Relaxed crystal structures

Tb4ReGa12 (Im-3m), relaxed in r2SCAN:
{"group": "Im-3m", "cell": {"a": 8.59}, "sites": [["Tb", "8c", 0.25, 0.25, 0.25], ["Re", "2a", 0, 0, 0], ["Ga", "12d", 0.25, 0, 0.5], ["Ga", "12e", 0.293, 0, 0]]}

Tb4Ga13 (Im-3m), relaxed in r2SCAN:
{"group": "Im-3m", "cell": {"a": 8.675}, "sites": [["Tb", "8c", 0.25, 0.25, 0.25], ["Ga", "2a", 0, 0, 0], ["Ga", "12d", 0.25, 0, 0.5], ["Ga", "12e", 0.3102, 0, 0]]}

Tb4Ru7Si6 (Im-3m), relaxed in r2SCAN:
{"group": "Im-3m", "cell": {"a": 8.243}, "sites": [["Tb", "8c", 0.25, 0.25, 0.25], ["Ru", "2a", 0, 0, 0], ["Ru", "12d", 0.25, 0, 0.5], ["Si", "12e", 0.3254, 0, 0]]}

Tb4WGa12 (Im-3m), relaxed in r2SCAN:
{"group": "Im-3m", "cell": {"a": 8.616}, "sites": [["Tb", "8c", 0.25, 0.25, 0.25], ["W", "2a", 0, 0, 0], ["Ga", "12d", 0.25, 0, 0.5], ["Ga", "12e", 0.2953, 0, 0]]}

Tb4Al13 (Im-3m), relaxed in r2SCAN:
{"group": "Im-3m", "cell": {"a": 8.718}, "sites": [["Tb", "8c", 0.25, 0.25, 0.25], ["Al", "2a", 0, 0, 0], ["Al", "12d", 0.25, 0, 0.5], ["Al", "12e", 0.3133, 0, 0]]}

Tb4TaAl12 (Im-3m), relaxed in r2SCAN:
{"group": "Im-3m", "cell": {"a": 8.736}, "sites": [["Tb", "8c", 0.25, 0.25, 0.25], ["Ta", "2a", 0, 0, 0], ["Al", "12d", 0.25, 0, 0.5], ["Al", "12e", 0.3004, 0, 0]]}

Tb4Zn13 (Im-3m), relaxed in r2SCAN:
{"group": "Im-3m", "cell": {"a": 8.531}, "sites": [["Tb", "8c", 0.25, 0.25, 0.25], ["Zn", "2a", 0, 0, 0], ["Zn", "12d", 0.25, 0, 0.5], ["Zn", "12e", 0.3176, 0, 0]]}

Tb4Ga13 (P4/mmm), relaxed in r2SCAN:
{"group": "P4/mmm", "cell": {"a": 4.15, "c": 18.964}, "sites": [["Tb", "1a", 0, 0, 0], ["Tb", "2g", 0, 0, 0.266], ["Tb", "1b", 0, 0, 0.5], ["Ga", "2h", 0.5, 0.5, 0.063], ["Ga", "4i", 0, 0.5, 0.1465], ["Ga", "2h", 0.5, 0.5, 0.2846], ["Ga", "4i", 0, 0.5, 0.3844], ["Ga", "1d", 0.5, 0.5, 0.5]]}

Tb4Ga13 (Cmmm), relaxed in r2SCAN:
{"group": "Cmmm", "cell": {"a": 4.151, "b": 40.127, "c": 4.097}, "sites": [["Tb", "4i", 0, 0.1155, 0], ["Tb", "4i", 0, 0.2957, 0], ["Ga", "2a", 0, 0, 0], ["Ga", "4j", 0, 0.0439, 0.5], ["Ga", "4i", 0, 0.457, 0], ["Ga", "4j", 0, 0.4164, 0.5], ["Ga", "4j", 0, 0.3557, 0.5], ["Ga", "4j", 0, 0.1749, 0.5], ["Ga", "4j", 0, 0.235, 0.5]]}

Tb4Ga13 (P2/m), relaxed in r2SCAN:
{"group": "P2/m", "cell": {"a": 4.195, "b": 4.068, "c": 20.037, "beta": 91.17}, "sites": [["Tb", "2m", 0.2303, 0, 0.2281], ["Tb", "2m", 0.7421, 0, 0.4092], ["Ga", "1a", 0, 0, 0], ["Ga", "2n", 0.193, 0.5, 0.0907], ["Ga", "2m", 0.5961, 0, 0.0885], ["Ga", "2n", 0.7268, 0.5, 0.1682], ["Ga", "2n", 0.7316, 0.5, 0.2894], ["Ga", "2n", 0.2375, 0.5, 0.3493], ["Ga", "2n", 0.2471, 0.5, 0.4701]]}
